Relaxed point defects in RbCdBr3 (Pnma)

Each is one defect in a periodic cell, named by the atoms that it adds and removes. Nearby atoms may have rearranged, and its site needn't be the most stable one. Unless it was free, the lattice is the bulk crystal's, which may come from another functional.

Se in place of one Br atom (Br35Cd12Rb12Se, charge -1), loosely relaxed in r2SCAN+rVV10:
60
Lattice="-9.4113 -4.1955 0 0 -12.5865 0 0 4.1955 15.5749" pbc="T T T"
Br -3.149 -3.139 0.104
Cd -7.985 -7.351 0.78
Cd -7.877 -15.746 0.912
Cd -7.888 -11.529 0.911
Br -0.266 -9.442 1.623
Br -0.289 -5.357 1.682
Br -0.277 -0.94 1.7
Rb -3.982 -13.616 2.642
Rb -4.001 -9.442 2.593
Rb -4.016 -5.262 2.636
Br -6.748 -7.358 3.161
Br -6.668 -11.552 3.319
Br -6.664 -3.121 3.32
Br -2.017 -11.518 4.525
Br -2.022 -7.355 4.514
Br -2.012 -3.149 4.511
Rb -8.727 -9.44 5.044
Rb -8.718 -5.246 5.048
Rb -8.735 -13.633 5.071
Br -4.966 -9.428 6.165
Br -4.963 -5.252 6.168
Br -4.956 -1.047 6.185
Cd -3.156 -11.531 6.915
Cd -3.155 -7.345 6.908
Cd -3.153 -3.142 6.908
Br -7.834 -11.537 7.693
Br -7.836 -7.344 7.688
Br -7.839 -3.145 7.706
Br -1.571 -9.44 7.878
Br -1.57 -5.246 7.859
Br -1.567 -1.043 7.867
Cd -6.247 -9.44 8.645
Cd -6.25 -5.245 8.648
Cd -6.245 -1.05 8.658
Br -4.447 -11.532 9.373
Br -4.447 -7.339 9.37
Br -4.446 -3.156 9.373
Rb -0.665 -7.346 10.513
Rb -0.672 -3.145 10.507
Rb -0.668 1.037 10.57
Br -7.386 -9.443 11.039
Br -7.384 -5.264 11.042
Br -7.38 -1.038 11.047
Br -2.747 -9.42 12.232
Br -2.733 -5.242 12.242
Br -2.777 -1.094 12.237
Rb -5.381 -7.362 12.907
Rb -5.369 1.056 12.925
Rb -5.451 -3.157 12.963
Br -9.101 -11.475 13.941
Br -9.119 -7.395 13.938
Se -9.112 -3.154 14.002
Cd -1.536 -5.245 14.648
Cd -1.401 -0.897 14.575
Cd -1.384 2.995 14.592
Br -6.238 -5.337 15.527
Br -6.26 -0.984 15.535
Br -6.295 -9.429 15.552
Br -3.026 -7.409 15.557
Br -3.056 -3.111 15.569

Se in place of one Br atom (Br35Cd12Rb12Se, charge +1), loosely relaxed in r2SCAN+rVV10:
60
Lattice="-9.4113 -4.1955 0 0 -12.5865 0 0 4.1955 15.5749" pbc="T T T"
Br -3.156 -11.573 0.047
Br -2.935 -3.215 0.001
Br -3.437 -7.439 0.071
Cd -7.826 -11.711 0.875
Cd -8.127 -15.567 1.022
Cd -8.096 -7.796 1.032
Br -0.426 -9.336 1.645
Br -0.435 -5.476 1.65
Br -0.31 -0.908 1.715
Rb -4.004 -1.063 2.69
Rb -4.094 -9.503 2.765
Rb -4.012 -5.25 2.754
Br -6.761 -7.309 3.18
Br -6.69 -3.183 3.216
Br -6.757 -11.588 3.293
Br -1.999 -11.531 4.495
Br -2.015 -7.368 4.502
Br -1.961 -3.15 4.457
Rb -8.736 -13.662 5.126
Rb -8.727 -9.45 5.128
Rb -8.727 -5.229 5.118
Br -4.946 -1.048 6.148
Br -4.974 -9.423 6.171
Br -4.964 -5.242 6.158
Cd -3.139 -3.137 6.847
Cd -3.142 -11.522 6.878
Cd -3.16 -7.332 6.897
Br -7.8 -11.533 7.71
Br -7.81 -7.327 7.71
Br -7.783 -3.144 7.712
Br -1.573 -9.421 7.842
Br -1.578 -5.233 7.824
Br -1.573 -1.046 7.834
Cd -6.206 -1.032 8.635
Cd -6.237 -9.427 8.659
Cd -6.232 -5.247 8.678
Br -4.414 -3.139 9.343
Br -4.399 -11.518 9.36
Br -4.427 -7.333 9.387
Rb -0.624 -7.318 10.433
Rb -0.639 -3.157 10.425
Rb -0.579 1.072 10.378
Br -7.382 -9.417 11.064
Br -7.398 -5.257 11.1
Br -7.331 -0.989 11.052
Br -2.684 -5.251 12.225
Br -2.462 -9.466 12.335
Br -2.55 -1.001 12.279
Rb -5.213 -11.435 12.721
Rb -5.265 -3.191 12.676
Rb -5.3 -7.405 12.831
Br -9.153 -11.302 13.988
Br -9.244 -7.355 14.015
Se -8.378 -2.441 14.276
Cd -1.679 -5.255 14.671
Cd -1.354 3.269 14.735
Cd -1.773 -1.348 14.764
Br -6.629 -1.035 15.063
Br -6.268 -9.581 15.512
Br -6.344 -5.435 15.495

Se in place of one Br atom (Br35Cd12Rb12Se, charge +3), loosely relaxed in r2SCAN+rVV10:
60
Lattice="-9.4113 -4.1955 0 0 -12.5865 0 0 4.1955 15.5749" pbc="T T T"
Br -3.415 -11.424 0.132
Br -3.123 -3.181 0.058
Br -3.268 -7.415 0.153
Cd -8.024 -15.709 0.851
Cd -8.031 -11.792 0.935
Cd -7.935 -7.324 1.218
Br -0.366 -1.131 1.507
Br -0.427 -9.536 1.691
Br -0.253 -5.245 1.666
Rb -4.098 -13.673 2.704
Rb -3.979 -5.235 2.716
Rb -4.001 -9.432 2.869
Br -6.76 -3.29 3.127
Br -6.737 -11.452 3.155
Br -6.63 -7.335 3.423
Br -1.902 -3.149 4.404
Br -1.999 -11.58 4.484
Br -1.946 -7.317 4.499
Rb -8.688 -13.663 5.079
Rb -8.683 -9.457 5.238
Rb -8.75 -5.227 5.151
Br -4.924 -5.203 6.062
Br -4.966 -1.087 6.052
Br -5.059 -9.454 6.276
Cd -3.194 -11.554 6.845
Cd -3.058 -3.154 6.77
Cd -3.165 -7.305 6.858
Br -1.651 -9.411 7.76
Br -7.828 -3.158 7.833
Br -1.625 -1.06 7.848
Br -7.823 -11.651 7.871
Br -7.84 -7.242 7.903
Br -1.578 -5.231 7.872
Cd -6.13 -5.228 8.491
Cd -6.139 -1.09 8.504
Cd -6.232 -9.446 8.758
Br -4.451 -3.158 9.324
Br -4.459 -11.658 9.448
Br -4.471 -7.253 9.422
Rb -0.854 1.203 10.22
Rb -0.69 -7.38 10.43
Rb -0.692 -3.17 10.498
Br -7.412 -9.476 11.128
Br -7.618 -4.962 11.376
Br -7.534 -1.239 11.357
Br -2.693 -9.429 12.31
Br -2.609 -5.407 12.266
Br -2.089 -0.693 12.475
Rb -4.441 -2.845 12.628
Rb -5.419 -7.327 12.856
Rb -5.303 1.058 12.875
Se -7.511 -3.146 13.099
Br -9.284 -11.585 14.009
Br -9.214 -7.46 14.073
Cd -1.64 -5.307 14.734
Cd -1.863 -9.247 14.778
Br -6.763 -4.911 15.021
Cd -1.61 -1.23 14.965
Br -6.645 -1.306 15.092
Br -6.34 -9.52 15.469

Se in place of one Br atom (Br35Cd12Rb12Se, atomic moments summing to 0.7 μB), relaxed in r2SCAN+rVV10:
60
Lattice="-9.4113 -4.1955 0 0 -12.5865 0 0 4.1955 15.5749" pbc="T T T"
Br -3.117 -11.514 0.022
Br -3.111 -7.369 0.023
Br -2.965 -3.155 0.015
Cd -7.823 -15.727 0.91
Cd -7.824 -11.552 0.904
Cd -7.975 -7.337 0.867
Br -0.232 -9.441 1.587
Br -0.278 -5.392 1.649
Br -0.278 -0.899 1.65
Rb -3.97 -13.633 2.667
Rb -4.044 -9.429 2.674
Rb -4.011 -5.254 2.654
Br -6.761 -7.337 3.211
Br -6.658 -11.557 3.3
Br -6.65 -3.135 3.306
Br -2.017 -11.514 4.505
Br -2.021 -7.356 4.504
Br -1.993 -3.156 4.484
Rb -8.732 -13.637 5.079
Rb -8.73 -9.455 5.078
Rb -8.734 -5.23 5.078
Br -4.982 -9.435 6.177
Br -4.974 -5.247 6.175
Br -4.967 -1.055 6.189
Cd -3.171 -11.542 6.896
Cd -3.171 -7.339 6.898
Cd -3.163 -3.149 6.88
Br -7.827 -11.552 7.715
Br -7.829 -7.335 7.708
Br -7.839 -3.144 7.725
Br -1.582 -5.244 7.841
Br -1.586 -1.052 7.848
Br -1.597 -9.442 7.856
Cd -6.248 -9.44 8.658
Cd -6.261 -5.24 8.677
Cd -6.255 -1.059 8.687
Br -4.45 -11.548 9.387
Br -4.457 -7.327 9.382
Br -4.448 -3.157 9.379
Rb -0.654 -7.345 10.459
Rb -0.656 -3.157 10.455
Rb -0.707 1.053 10.483
Br -7.387 -9.449 11.054
Br -7.425 -5.218 11.094
Br -7.408 -1.078 11.107
Br -2.713 -9.397 12.248
Br -2.695 -1.091 12.249
Br -2.677 -5.254 12.257
Rb -5.382 -7.339 12.863
Rb -5.328 -3.161 12.868
Rb -5.334 1.047 12.866
Br -9.081 -11.475 13.93
Br -9.079 -7.419 13.93
Se -9.337 -3.141 14.149
Cd -1.45 -1.188 14.626
Cd -1.462 3.285 14.621
Cd -1.509 -5.253 14.656
Br -6.223 -9.457 15.516
Br -6.312 -5.251 15.469
Br -6.283 -1.03 15.469

Se in place of one Br atom (Br35Cd12Rb12Se, charge +2, atomic moments summing to 0.7 μB), loosely relaxed in r2SCAN+rVV10:
60
Lattice="-9.4113 -4.1955 0 0 -12.5865 0 0 4.1955 15.5749" pbc="T T T"
Br -3.022 -3.137 0.034
Br -3.32 -11.444 0.112
Br -3.215 -7.443 0.183
Cd -7.843 -15.712 0.888
Cd -8.007 -11.646 0.901
Cd -7.773 -7.226 1.116
Br -0.273 -1.126 1.503
Br -0.252 -5.202 1.621
Br -0.326 -9.513 1.661
Rb -4.06 -13.657 2.675
Rb -4.035 -5.208 2.734
Rb -4 -9.452 2.838
Br -6.724 -11.462 3.169
Br -6.748 -3.162 3.292
Br -6.639 -7.372 3.436
Br -1.946 -3.155 4.434
Br -1.97 -11.581 4.464
Br -2.019 -7.316 4.516
Rb -8.742 -13.612 5.084
Rb -8.731 -5.248 5.132
Rb -8.729 -9.48 5.185
Br -4.94 -1.068 6.026
Br -5.043 -9.514 6.247
Br -4.989 -5.219 6.18
Cd -3.164 -11.572 6.84
Cd -3.11 -3.183 6.812
Cd -3.216 -7.341 6.887
Br -1.647 -9.454 7.797
Br -7.83 -7.349 7.785
Br -7.845 -3.115 7.781
Br -1.599 -1.09 7.812
Br -7.851 -11.666 7.875
Br -1.599 -5.252 7.862
Cd -6.128 -1.105 8.457
Cd -6.249 -9.471 8.745
Cd -6.237 -5.255 8.653
Br -4.474 -11.676 9.442
Br -4.454 -7.337 9.42
Br -4.453 -3.11 9.373
Rb -0.847 1.043 10.269
Rb -0.798 -7.357 10.403
Rb -0.639 -3.177 10.48
Br -7.42 -9.543 11.127
Br -7.422 -5.166 11.097
Br -7.696 -1.12 11.326
Br -2.667 -9.473 12.297
Br -2.598 -5.365 12.293
Br -2.368 -0.897 12.412
Rb -5.412 -7.339 12.849
Rb -4.792 -3.072 12.776
Rb -5.307 1.031 12.905
Se -7.971 -2.819 13.041
Br -9.187 -11.583 14.01
Br -9.203 -7.427 14.016
Cd -1.73 -9.249 14.733
Cd -1.559 -5.304 14.74
Cd -1.623 -1.23 14.896
Br -6.835 -4.867 14.99
Br -6.301 -9.43 15.475
Br -6.252 -1.02 15.509
